Relaxed crystal structures

Ca2VO4(O2) (P21/c), relaxed in r2SCAN+U:
{"group": "P2_1/c", "cell": {"a": 6.34, "b": 7.092, "c": 11.111, "beta": 86.46}, "sites": [["Ca", "4e", 0.619, 0.248, 0.0044], ["Ca", "4e", 0.1407, 0.4715, 0.2452], ["V", "4e", 0.1283, 0.2498, -0.0043], ["O", "4e", 0.9638, 0.2263, 0.1228], ["O", "4e", 0.975, 0.2684, 0.8748], ["O", "4e", 0.285, 0.4379, 0.0222], ["O", "4e", 0.2982, 0.0674, 0.9639], ["O", "4e", 0.5646, 0.1802, 0.2927], ["O", "4e", 0.4545, 0.2609, 0.2099]]}

Ca2V5O14 (P1), relaxed in r2SCAN+U:
{"group": "P1", "cell": {"a": 7.233, "b": 8.931, "c": 4.918, "alpha": 91.29, "beta": 103.86, "gamma": 89.74}, "sites": [["Ca", "1a", 0.5, 0.82, 0.5], ["Ca", "1a", 0.4612, 0.2119, 0.5772], ["V", "1a", -0.0104, 0.3367, 0.495], ["V", "1a", 0.2079, 0.018, 0.9238], ["V", "1a", 0.8039, 0.0072, 0.1163], ["V", "1a", 0.2721, 0.4669, 0.0709], ["V", "1a", 0.7036, 0.4753, 0.9339], ["O", "1a", 0.0062, 0.9439, 0.0167], ["O", "1a", 0.4836, 0.3906, 0.9828], ["O", "1a", 0.3805, 0.0379, 0.2253], ["O", "1a", 0.6323, 0.0252, 0.8211], ["O", "1a", 0.1694, 0.1878, 0.7497], ["O", "1a", 0.8618, 0.1841, 0.3], ["O", "1a", 0.2708, 0.8917, 0.718], ["O", "1a", 0.7488, 0.8818, 0.3175], ["O", "1a", 0.0964, 0.483, 0.7717], ["O", "1a", 0.8647, 0.4854, 0.2495], ["O", "1a", 0.2055, 0.3552, 0.3205], ["O", "1a", 0.7638, 0.3509, 0.6964], ["O", "1a", 0.3296, 0.6312, 0.2102], ["O", "1a", 0.655, 0.6405, 0.802]]}
